Relaxed structures from a DFT study of these cases:
- an O vacancy with added 2 H near the interface of amorphous Al2O3 on amorphous InGaZnO4
- an O vacancy near the interface of amorphous Al2O3 on amorphous InGaZnO4

They can include metastable forms and reference structures, such as a clean host or a free molecule. Learned potentials proposed many of the starting structures, and made any amorphous part.

A periodic cell (Al52Ga20H2In20O157Zn20, charge +4), relaxed in r2SCAN:
271
Lattice="11 0 0 0 11 0 0 0 25.6374" pbc="T T T"
Al 0.485 1.087 0
O 0.077 10.13 0.132
O 7.551 9.622 0.22
O 5.672 7.277 0.449
Ga 8.489 3.65 0.469
In 2.638 3.967 0.563
Zn 3.621 0.564 0.66
Zn 6.956 0.342 0.857
Ga 5.729 5.406 1.004
O 1.455 7.691 0.975
In 3.651 7.585 1.131
In 9.348 9.157 1.102
O 5.924 3.4 1.187
O 8.84 5.301 1.18
O 3.873 5.444 1.311
In 10.806 6.258 1.329
Zn 1.378 9.609 1.539
O 3.288 9.84 1.552
O 3.292 2.228 1.697
O 9.324 2.616 1.743
O 0.569 1.076 1.813
Zn 0.172 3.009 2.057
O 1.045 4.716 2.06
O 5.671 0.39 2.373
O 8.704 10.747 2.406
Ga 5.577 2.238 2.533
O 9.554 7.606 2.603
O 6.33 5.745 2.827
Ga 10.329 0.4 3.003
Zn 8.329 5.879 3.038
O 4.276 7.786 3.118
O 0.344 9.777 3.341
Ga 2.791 2.09 3.47
In 4.166 9.974 3.506
Zn 8.751 2.912 3.577
O 0.99 6.829 3.671
O 7.021 2.189 3.753
O 4.496 2.833 3.942
Zn 4.954 4.837 3.935
O 1.321 3.06 3.991
Ga 1.331 4.996 3.952
Ga 10.675 8.098 4.004
In 7.302 0.038 4.151
O 9.332 4.598 4.249
O 2.856 0.48 4.286
Zn 2.833 7.197 4.284
In 6.014 7.46 4.333
O 10.022 1.484 4.462
O 5.934 9.523 4.491
O 3.148 5.239 4.579
O 7.898 6.965 5.017
Zn 1.473 10.248 4.965
O 2.865 8.921 5.109
O 8.699 10.083 5.427
Ga 5.72 2.561 5.474
O 6.16 4.376 5.481
Zn 0.104 2.998 5.589
O 10.639 8.219 5.806
O 0.844 4.958 5.864
O 6.632 1.06 5.971
In 8.275 5.052 5.966
O 4.97 6.899 6.096
In 9.715 0.572 6.433
In 2.788 4.218 6.491
O 4.161 2.491 6.601
In 8.631 8.301 6.614
Zn 0.249 6.577 6.732
O 0.748 10.79 6.692
In 3.808 8.38 6.915
Zn 2.772 1.007 6.975
O 1.506 2.577 7.028
O 9.735 2.663 6.998
Zn 5.661 5.479 7.308
O 4.136 10.485 7.272
O 9.375 6.352 7.378
O 1.702 7.709 7.591
In 6.317 10.897 7.648
O 7.398 4.441 7.759
O 7 8.893 7.804
Ga 0.747 9.318 7.833
O 8.415 0.442 8.11
O 4.027 4.617 8.127
In 8.059 2.566 8.464
Ga 4.409 2.733 8.543
O 6.059 1.893 8.662
In 0.21 3.045 8.691
O 10.075 9.073 8.651
Zn 8.485 5.541 9
O 4.147 8.389 9.012
O 3.252 1.24 9.07
O 5.948 6.175 9.204
Ga 3.819 10.296 9.177
O 1.905 9.807 9.28
O 10.849 1.206 9.627
O 9.402 3.827 9.591
Zn 2.22 7.678 9.565
In 6.253 8.201 9.633
O 1.67 3.908 9.874
O 5.597 10.455 9.864
In 9.312 10.887 9.95
Zn 1.556 0.53 10.057
Ga 4.62 5.292 10.115
O 8.304 7.057 10.235
Ga 9.959 7.911 10.168
O 4.525 3.414 10.369
O 0.484 6.964 10.392
Zn 6.075 1.336 10.585
O 8.03 1.471 10.584
O 3.175 6.398 10.683
Ga 2.818 2.963 11.052
O 9.725 9.372 11.348
In 1.216 5.337 11.513
In 9.241 2.817 11.566
O 2.157 1.366 11.652
O 3.358 9.308 11.778
O 5.417 5.899 11.913
Zn 7.512 6.166 11.884
Ga 4.198 7.473 11.903
O 5.864 8.483 11.88
O 0 3.633 12.121
Zn 4.97 10.335 12.248
O 5.245 1.23 12.315
O 2.735 4.146 12.443
O 8.156 4.444 12.416
O 10.101 1.119 12.832
Ga 0.942 1.266 13.01
Ga 9.777 8.873 13.141
Zn 4.281 4.836 13.153
O 8.297 7.652 13.207
Ga 2.262 9.046 13.248
O 3.189 7.285 13.43
O 0.534 8.211 13.432
Ga 6.679 8.394 13.61
O 0.655 5.51 13.671
Ga 5.922 2.003 13.79
O 1.551 10.72 13.827
Al 0.076 3.895 13.857
O 7.745 2.166 13.992
O 5.811 3.881 14.049
Al 7.93 3.973 14.081
O 6.23 10.098 14.09
O 1.045 2.514 14.358
Al 0.674 6.904 14.646
O 9.526 9.831 14.69
In 9.303 0.939 14.813
O 9.589 3.827 14.855
O 5.665 7.423 14.98
O 7.5 5.413 15.145
O 3.143 9.156 15.096
O 4.032 5.563 15.226
Al 3.609 7.389 15.226
Al 5.729 5.181 15.353
O 5.319 1.355 15.477
Al 1.961 10.39 15.511
O 10.246 7.154 15.639
Al 6.191 10.796 15.69
O 1.974 6.681 15.791
O 3.053 3.266 15.912
Al 8.704 6.407 16.048
Al 1.398 2.357 16.118
Al 2.484 4.945 16.121
Al 9.908 8.863 16.181
O 7.787 0.205 16.308
O 8.124 8.131 16.316
O 0.613 9.601 16.345
O 2.332 0.844 16.375
O 10.542 1.756 16.427
Al 4.581 2.675 16.475
O 0.75 4.092 16.525
Al 6.372 7.907 16.537
Al 9.877 3.474 16.689
O 5.71 4.05 16.762
O 5.677 9.546 16.917
O 8.052 2.8 17.16
O 8.98 5.087 17.231
O 4.008 7.599 17.307
Al 7.282 4.339 17.528
O 6.646 6.477 17.535
Al 7.804 1.187 17.761
O 2.658 5.093 17.906
Al 4.263 9.204 17.939
H 7.671 9.45 17.964
O 2.8 10.121 18.048
O 4.304 1.984 18.051
Al 1.063 9.471 18.062
Al 2.795 0.982 18.2
O 10.184 8.816 18.162
O 1.499 2.247 18.257
Al 2.819 6.761 18.349
Al 1.168 4.156 18.476
O 10.289 3.349 18.571
O 1.456 7.849 18.61
O 6.444 0.603 18.798
O 9.171 0.798 18.752
Al 10.818 1.637 18.816
O 0.182 5.613 18.876
O 7.777 9.37 18.927
Al 7.352 6.548 19.145
O 0.366 10.813 19.066
Al 9.525 4.919 19.206
Al 10.76 7.293 19.174
Al 9.496 10.121 19.214
O 7.47 4.683 19.291
O 9.027 6.744 19.319
Al 5.126 1.579 19.572
O 4.833 9.196 19.736
Al 6.456 10.111 19.949
O 3.537 0.672 19.967
O 3.516 6.623 20.012
O 1.833 4.085 20.297
O 6.082 6.462 20.319
O 6.025 2.883 20.487
O 0.299 1.688 20.662
Al 6.18 4.661 20.77
O 0.02 7.457 20.949
O 1.709 9.651 20.881
Al 3.422 10.121 20.914
O 9.773 4.692 20.96
Al 2.883 5.317 21.014
Al 4.817 7.492 20.953
O 9.649 10.31 21.005
Al 0.396 10.925 20.992
O 5.815 0.549 21.079
O 7.03 9.261 21.367
Al 1.183 2.943 21.476
H 5.02 0.434 21.685
O 4.333 4.501 21.672
Al 0.013 5.775 21.763
Al 1.493 8.078 21.802
Al 6.789 1.948 21.886
O 3.586 8.526 21.893
O 1.812 6.262 22.074
Al 8.324 9.986 22.228
O 8.389 2.559 22.311
O 7.191 4.915 22.252
O 2.577 2.317 22.456
Al 8.901 4.34 22.485
O 0.47 4.029 22.658
O 5.209 6.888 22.738
O 3.954 10.988 22.678
O 0.859 0.037 22.752
Al 4.047 3.242 22.907
O 7.39 0.377 23.117
O 5.583 2.319 23.135
O 9.769 6.01 23.069
Al 2.401 0.739 23.28
O 9.351 9.203 23.423
Al 6.485 5.926 23.528
Al 4.258 8.15 23.508
O 0.887 8.462 23.498
Al 5.569 0.079 23.76
Al 8.707 1.808 23.929
Al 9.264 7.455 23.912
Al 10.892 10.03 23.945
O 7.519 7.268 24.105
O 5.437 9.325 24.148
O 9.387 3.702 24.316
O 10.105 0.883 24.412
Al 0.148 4.149 24.366
O 3.973 3.445 24.646
O 3.135 7.602 24.666
Al 1.379 7.346 24.826
O 6.317 4.772 24.863
O 2.136 0.656 24.982
Al 5.739 2.881 25.045
O 0.939 5.596 25.015
Al 6.598 8.386 25.143
O 7.537 2.197 25.246
O 5.303 0.939 25.28
O 0.802 2.935 25.486
O 10.065 7.598 25.454

A periodic cell (Al52Ga20H2In20O157Zn20, charge +4), relaxed in r2SCAN:
271
Lattice="11 0 0 0 11 0 0 0 25.6374" pbc="T T T"
O 0.01 10.117 0.123
O 7.509 9.601 0.208
O 5.639 7.269 0.448
Ga 8.465 3.618 0.47
Zn 3.539 0.561 0.632
In 2.594 3.948 0.603
Zn 6.85 0.284 0.838
O 1.425 7.681 0.926
Ga 5.686 5.4 0.996
In 3.619 7.584 1.118
In 9.3 9.136 1.111
O 5.884 3.397 1.19
O 8.809 5.273 1.166
O 3.832 5.444 1.307
In 10.777 6.242 1.296
Zn 1.338 9.595 1.51
O 3.251 9.831 1.541
O 3.24 2.197 1.707
O 9.299 2.585 1.739
O 0.536 1.046 1.807
Zn 0.146 2.976 2.075
O 1.003 4.694 2.056
O 5.643 0.376 2.386
O 8.69 10.705 2.431
Ga 5.574 2.224 2.537
O 9.541 7.572 2.599
O 6.313 5.732 2.82
Ga 10.317 0.361 3.016
Zn 8.314 5.85 3.03
O 4.274 7.784 3.1
O 0.341 9.747 3.335
Ga 2.782 2.068 3.489
In 4.152 9.962 3.498
Zn 8.75 2.886 3.586
O 1.001 6.813 3.643
O 7.016 2.17 3.748
O 4.49 2.816 3.94
Zn 4.962 4.818 3.949
Ga 1.323 4.983 3.947
O 1.31 3.046 3.998
Ga 10.675 8.063 3.988
In 7.303 0.015 4.158
O 9.324 4.581 4.244
O 2.845 0.459 4.309
Zn 2.838 7.177 4.268
In 6.009 7.447 4.329
O 10.021 1.463 4.465
O 5.924 9.508 4.489
O 3.148 5.222 4.567
O 7.894 6.953 5.018
Zn 1.463 10.202 4.969
O 2.869 8.893 5.107
O 8.702 10.073 5.446
Ga 5.724 2.539 5.474
O 6.169 4.351 5.488
Zn 0.115 2.997 5.616
O 10.65 8.199 5.786
O 0.852 4.957 5.86
O 6.648 1.043 5.967
In 8.278 5.045 5.966
O 4.982 6.868 6.1
In 9.734 0.558 6.443
In 2.804 4.211 6.486
O 4.164 2.467 6.59
In 8.65 8.285 6.612
Zn 0.269 6.578 6.737
O 0.772 10.777 6.7
In 3.82 8.355 6.907
Zn 2.781 0.991 6.961
O 9.758 2.645 7.016
O 1.52 2.584 7.055
Zn 5.667 5.455 7.335
O 4.164 10.459 7.259
O 9.393 6.341 7.377
O 1.718 7.705 7.605
In 6.343 10.877 7.64
O 7.421 4.433 7.769
O 7.021 8.875 7.81
Ga 0.781 9.322 7.867
O 8.435 0.427 8.121
O 4.035 4.588 8.125
In 8.089 2.557 8.471
Ga 4.417 2.722 8.538
O 6.078 1.88 8.636
In 0.252 3.038 8.738
O 10.103 9.056 8.653
Zn 8.52 5.527 9.006
O 4.169 8.365 9.001
O 3.283 1.216 9.052
O 5.969 6.14 9.236
Ga 3.841 10.275 9.155
O 1.937 9.804 9.304
O 10.9 1.176 9.618
O 9.433 3.815 9.614
Zn 2.261 7.656 9.583
In 6.271 8.17 9.627
O 1.731 3.871 9.941
O 5.606 10.433 9.88
In 9.347 10.885 9.954
Zn 1.62 0.552 10.072
Ga 4.682 5.265 10.207
O 8.34 7.04 10.245
Ga 10 7.889 10.165
O 4.585 3.387 10.376
O 0.521 6.932 10.4
Zn 6.097 1.348 10.552
O 8.056 1.472 10.583
O 3.217 6.38 10.713
Ga 2.91 2.975 11.143
O 9.769 9.363 11.334
In 1.276 5.304 11.535
In 9.23 2.817 11.614
O 2.219 1.371 11.684
O 3.384 9.264 11.768
Zn 7.558 6.164 11.906
Ga 4.232 7.43 11.949
O 5.898 8.453 11.877
O 5.464 5.875 11.97
O 0.037 3.572 12.14
Zn 5.005 10.308 12.12
O 5.242 1.196 12.259
O 2.867 4.191 12.509
O 8.184 4.452 12.469
O 10.137 1.083 12.818
Ga 0.967 1.278 13.005
Ga 9.838 8.89 13.121
O 8.353 7.677 13.217
Ga 2.319 9.071 13.259
Zn 4.431 4.811 13.355
O 0.597 8.217 13.404
O 3.256 7.304 13.496
O 0.635 5.489 13.642
Ga 6.728 8.419 13.589
Ga 5.956 1.969 13.711
O 1.578 10.731 13.835
O 7.794 2.114 13.931
Al 0.039 3.883 13.87
O 6.275 10.127 14.043
O 5.886 3.77 14.101
Al 7.792 3.971 14.118
O 1.009 2.499 14.395
Al 0.744 6.895 14.586
O 9.614 9.847 14.675
In 9.335 0.943 14.789
O 9.554 3.776 14.882
O 7.503 5.494 15.142
O 5.782 7.569 15.095
O 3.186 9.205 15.114
Al 3.636 7.455 15.295
O 5.358 1.41 15.45
O 4.182 5.664 15.368
Al 1.99 10.421 15.521
O 10.35 7.136 15.616
Al 6.156 10.852 15.613
O 2.012 6.676 15.751
O 3.13 3.336 15.873
Al 5.861 5.713 15.873
Al 8.804 6.388 15.979
Al 1.502 2.415 16.112
Al 2.559 4.997 16.136
Al 10.007 8.857 16.138
O 7.789 0.144 16.251
O 2.387 0.887 16.348
O 8.309 8.134 16.308
Al 4.702 2.801 16.413
O 0.66 9.604 16.365
O 0.778 4.104 16.505
O 10.591 1.714 16.572
Al 6.603 8.225 16.557
Al 9.942 3.475 16.683
O 5.806 4.172 16.873
O 5.631 9.682 16.889
O 8.084 2.689 17.156
O 8.988 5.061 17.192
O 3.938 7.635 17.316
O 6.569 6.695 17.47
Al 7.399 4.215 17.592
Al 7.712 1.097 17.678
O 2.664 5.123 17.915
Al 4.253 9.228 17.904
O 4.415 2.004 17.979
O 2.816 10.159 18.014
Al 1.086 9.518 18.092
Al 2.874 1.016 18.152
O 1.621 2.333 18.216
O 10.201 8.839 18.192
Al 2.819 6.78 18.393
Al 1.187 4.188 18.486
Al 10.965 1.642 18.618
O 10.303 3.335 18.559
O 1.459 7.873 18.628
O 9.072 0.659 18.807
O 0.164 5.619 18.842
O 6.488 0.562 18.857
O 7.531 9.026 18.967
O 0.461 10.928 18.976
Al 7.37 7.143 19.054
Al 9.492 4.946 19.203
Al 10.785 7.29 19.161
Al 9.159 9.777 19.235
O 7.621 4.572 19.28
O 9.025 6.766 19.261
Al 5.139 1.619 19.558
H 8.895 1.033 19.688
O 4.765 9.198 19.727
O 3.561 0.701 19.915
O 3.52 6.568 20.034
Al 6.376 10.049 19.968
O 6.166 6.529 20.211
O 1.775 4.105 20.303
O 5.977 2.974 20.474
O 0.206 1.711 20.588
Al 6.438 4.743 20.605
O 1.668 9.672 20.82
Al 4.811 7.445 20.936
O 10.982 7.491 20.934
Al 3.389 10.132 20.875
O 9.526 10.291 20.92
Al 0.33 10.939 20.877
O 9.766 4.721 20.953
O 5.785 0.61 21.09
Al 2.833 5.303 21.076
O 6.922 9.292 21.446
Al 1.1 2.94 21.45
H 4.966 0.503 21.663
O 4.172 4.506 21.837
Al 10.976 5.809 21.769
Al 1.469 8.109 21.788
Al 6.692 2.047 21.892
O 3.526 8.513 21.856
O 1.746 6.293 22.08
O 7.204 4.93 22.216
O 8.337 2.556 22.284
Al 8.246 10.004 22.269
O 2.471 2.28 22.449
Al 8.915 4.339 22.494
O 3.883 10.977 22.635
O 0.751 0.018 22.671
O 0.407 4.02 22.655
O 5.2 6.905 22.677
Al 3.925 3.215 22.961
O 9.734 6.025 23.064
O 7.36 0.384 23.158
Al 2.301 0.695 23.232
O 5.492 2.291 23.153
O 9.315 9.19 23.393
Al 6.428 5.9 23.489
Al 4.225 8.153 23.463
O 0.872 8.476 23.495
Al 5.51 0.092 23.738
Al 8.635 1.779 23.915
Al 9.201 7.449 23.915
Al 10.849 10.022 23.929
O 7.457 7.25 24.082
O 5.388 9.327 24.129
O 9.349 3.693 24.301
O 10.052 0.876 24.394
Al 0.117 4.119 24.369
O 3.133 7.562 24.632
O 3.891 3.361 24.703
O 6.217 4.761 24.827
Al 1.382 7.317 24.782
O 2.052 0.6 24.939
O 0.896 5.582 24.999
Al 5.678 2.873 25.056
Al 6.546 8.374 25.124
O 7.481 2.211 25.23
O 5.251 0.912 25.285
O 0.758 2.909 25.491
O 9.983 7.588 25.457
Al 0.42 1.067 25.633

A periodic cell (Al52Ga20H2In20O157Zn20, charge +4), relaxed in HSE06:
271
Lattice="11 0 0 0 11 0 0 0 25.6374" pbc="T T T"
O 0.05 10.366 0.007
Al 0.805 1.065 0.196
O 7.607 9.482 0.154
In 2.605 3.96 0.51
O 5.779 7.186 0.544
Zn 6.88 0.22 0.577
Ga 8.044 3.528 0.633
Zn 3.815 0.489 0.753
Ga 5.744 5.344 1.046
O 1.477 7.638 0.993
In 3.71 7.516 1.097
O 6.07 3.16 1.181
O 9.039 5.063 1.152
In 9.363 9.1 1.155
O 3.909 5.368 1.284
In 10.913 6.167 1.371
Zn 1.415 9.524 1.505
O 3.321 9.695 1.491
O 3.191 2.226 1.605
Zn 10.806 3.06 1.719
O 9.029 2.441 1.764
O 0.584 1.159 1.944
O 5.537 0.3 2.05
O 1.012 4.489 2.094
Ga 5.738 2.035 2.571
O 9.633 7.477 2.585
O 8.886 10.534 2.589
O 6.427 5.56 2.826
Zn 8.429 5.718 3.009
Ga 10.469 0.307 3.135
O 4.396 7.681 3.086
O 0.476 9.665 3.313
Ga 2.839 1.996 3.386
In 4.285 9.855 3.413
O 1.097 6.684 3.579
Zn 8.79 2.708 3.696
O 7.092 1.852 3.805
O 4.604 2.658 3.889
Ga 1.43 4.852 3.948
Zn 5.07 4.662 3.994
Ga 10.803 7.965 3.958
O 2.933 0.322 4.072
O 1.62 2.991 4.276
O 9.307 4.441 4.277
Zn 2.937 7.096 4.251
In 6.107 7.371 4.341
O 6.11 9.44 4.283
In 7.561 10.858 4.369
O 3.263 5.17 4.543
O 10.1 1.368 4.59
O 7.971 6.897 5.048
Zn 1.639 10.136 4.955
O 3.029 8.81 5.093
Ga 5.757 2.353 5.515
O 6.263 4.149 5.496
Zn 0.146 2.893 5.631
O 10.756 8.098 5.735
O 8.867 10.05 5.737
O 0.906 4.889 5.838
In 8.292 4.995 5.982
O 6.739 0.922 6.087
O 5.117 6.832 6.129
In 2.831 4.023 6.355
O 4.175 2.304 6.562
Zn 0.382 6.511 6.721
In 8.797 8.196 6.719
O 0.935 10.707 6.697
In 9.878 0.487 6.79
In 3.935 8.306 6.926
Zn 2.789 0.899 7.067
O 1.53 2.511 7.124
O 9.768 2.588 7.093
O 4.252 10.393 7.296
Zn 5.674 5.409 7.417
O 9.493 6.245 7.361
O 1.852 7.652 7.584
O 7.46 4.462 7.818
O 7.097 8.801 7.846
In 6.489 10.826 7.797
Ga 0.897 9.243 7.853
O 4.022 4.488 7.992
O 8.504 0.429 8.434
In 8.096 2.586 8.547
Ga 4.433 2.708 8.517
O 10.201 8.915 8.495
O 6.097 1.902 8.668
In 0.27 3.012 8.726
Zn 8.602 5.564 9.013
O 4.255 8.338 9.037
O 3.352 1.181 9.097
Ga 3.935 10.238 9.17
O 5.961 6.104 9.33
O 2.023 9.768 9.303
O 10.98 1.074 9.462
O 9.523 3.865 9.634
Zn 2.331 7.678 9.577
In 6.324 8.144 9.659
O 5.696 10.414 9.9
O 1.64 3.843 10.013
Zn 1.684 0.514 10.062
Ga 10.022 7.999 10.114
O 8.379 7.097 10.242
O 4.536 3.419 10.369
Ga 4.731 5.276 10.377
O 0.553 7.054 10.421
In 9.395 0.24 10.453
Zn 6.084 1.387 10.58
O 8.013 1.786 10.697
O 3.227 6.413 10.752
Ga 2.891 2.99 11.149
In 1.325 5.4 11.432
O 9.784 9.406 11.374
O 2.149 1.414 11.686
In 9.238 3.188 11.663
O 3.379 9.299 11.846
Zn 7.509 6.323 11.945
Ga 4.218 7.483 12.023
O 5.905 8.431 11.99
O 5.391 5.91 12.072
O 5.223 1.205 12.262
Zn 5.04 10.299 12.275
O 10.802 4.336 12.383
O 10.095 1.253 12.513
O 2.788 4.24 12.472
O 7.96 4.564 12.461
Ga 0.903 1.279 12.99
Ga 9.805 8.81 13.153
O 8.29 7.69 13.28
Ga 2.245 9.047 13.281
Zn 4.3 4.853 13.421
O 0.535 8.075 13.481
O 3.204 7.351 13.56
Ga 5.919 2.014 13.704
Ga 6.681 8.417 13.791
O 1.339 10.678 13.786
O 7.768 2.219 13.91
O 5.781 3.798 14.095
Al 0.02 4.093 14.097
Al 7.676 4.072 14.123
O 6.248 10.164 14.067
O 0.807 2.527 14.317
O 1.17 5.354 14.464
O 9.509 9.881 14.621
In 9.223 0.974 14.714
O 9.422 4.051 14.909
Al 0.738 6.985 14.879
O 7.349 5.546 15.136
O 3.055 9.297 15.089
O 5.65 7.609 15.237
O 4.011 5.7 15.335
Al 3.662 7.575 15.342
O 5.256 1.424 15.367
Al 1.798 10.445 15.486
Al 6.122 10.911 15.646
O 10.212 7.195 15.707
O 2.917 3.318 15.816
Al 2.339 5.008 15.917
Al 5.7 5.687 15.861
Al 8.64 6.408 16.009
Al 1.221 2.41 16.099
O 2.008 7.005 16.093
O 7.761 0.264 16.216
Al 9.761 8.933 16.177
O 2.154 0.92 16.283
O 10.335 1.792 16.332
Al 4.52 2.786 16.321
O 8.101 8.147 16.294
O 0.459 9.655 16.371
O 0.504 4.058 16.558
Al 9.706 3.504 16.709
O 5.621 4.117 16.808
O 5.492 9.776 16.834
Al 6.445 8.194 16.918
O 7.961 2.848 17.223
O 8.852 5.155 17.304
O 3.99 7.723 17.317
O 6.5 6.387 17.436
Al 7.164 4.367 17.625
Al 7.84 1.183 17.695
O 2.434 5.126 17.735
O 4.294 1.935 17.856
Al 4.146 9.348 17.855
O 2.687 10.227 17.924
Al 2.532 6.854 17.973
Al 1.023 9.57 18.04
Al 2.714 1.089 18.08
O 1.374 2.296 18.181
O 9.942 8.947 18.26
Al 1.007 4.229 18.399
O 10.173 3.409 18.643
O 1.254 7.948 18.6
O 6.494 0.534 18.667
O 6.774 8.542 18.709
O 9.168 0.852 18.795
Al 10.803 1.756 18.942
O 0.037 5.713 18.941
Al 7.128 6.77 19.128
O 0.436 10.882 19.106
Al 9.373 5.014 19.238
Al 10.579 7.396 19.15
Al 9.723 10.314 19.328
Al 5.079 1.532 19.421
O 7.334 4.778 19.363
O 8.857 6.83 19.462
O 3.313 6.609 19.652
O 4.576 9.281 19.704
Al 6.357 10.031 19.689
O 3.374 0.887 19.828
O 1.766 4.069 20.169
O 5.888 2.799 20.403
O 5.899 6.529 20.413
Al 4.503 7.584 20.436
O 0.366 1.717 20.712
Al 2.823 5.337 20.748
H 7.95 8.634 20.699
O 5.561 0.283 20.845
Al 6.04 4.641 20.786
Al 3.688 10.512 20.918
O 9.743 4.695 20.998
O 10.931 7.688 20.986
O 7.562 9.478 20.963
O 1.982 9.748 20.977
O 9.917 10.345 21.068
Al 0.627 10.973 21.072
Al 1.362 2.927 21.446
O 4.229 4.528 21.496
H 10.256 8.184 21.477
Al 6.48 1.656 21.75
Al 0.085 5.595 21.822
O 1.746 6.304 21.791
Al 1.742 8.141 21.843
O 3.675 8.104 21.919
O 8.163 2.234 22.003
Al 8.729 3.919 22.181
O 7.19 4.787 22.211
Al 8.577 10.28 22.383
O 2.697 2.281 22.453
O 0.719 4.04 22.62
O 3.87 10.83 22.726
O 0.938 0.103 22.859
O 7.021 0.165 22.901
Al 4.068 3.371 22.875
O 5.591 2.486 23.049
O 9.427 8.901 23.168
O 10.154 5.933 23.289
Al 2.493 0.742 23.364
O 5.185 6.26 23.358
Al 4.324 7.691 23.514
O 0.977 8.461 23.484
O 9.509 0.301 23.606
Al 5.43 10.729 23.614
Al 8.62 1.774 23.712
Al 6.703 5.643 23.687
O 9.385 3.446 23.817
Al 10.854 9.989 23.838
Al 9.389 7.332 23.963
O 5.476 9 24.033
Al 0.003 4.199 24.224
O 7.679 7.051 24.175
O 4.032 3.473 24.647
O 3.096 7.502 24.693
Al 1.344 7.303 24.848
Al 5.719 2.664 24.929
O 5.276 0.783 25.038
O 2.331 0.716 25.071
O 7.545 2.003 25.107
O 6.681 4.555 25.09
O 1.013 5.461 25.107
Al 6.662 8.191 25.096
O 0.553 2.816 25.373
O 10.219 7.647 25.473
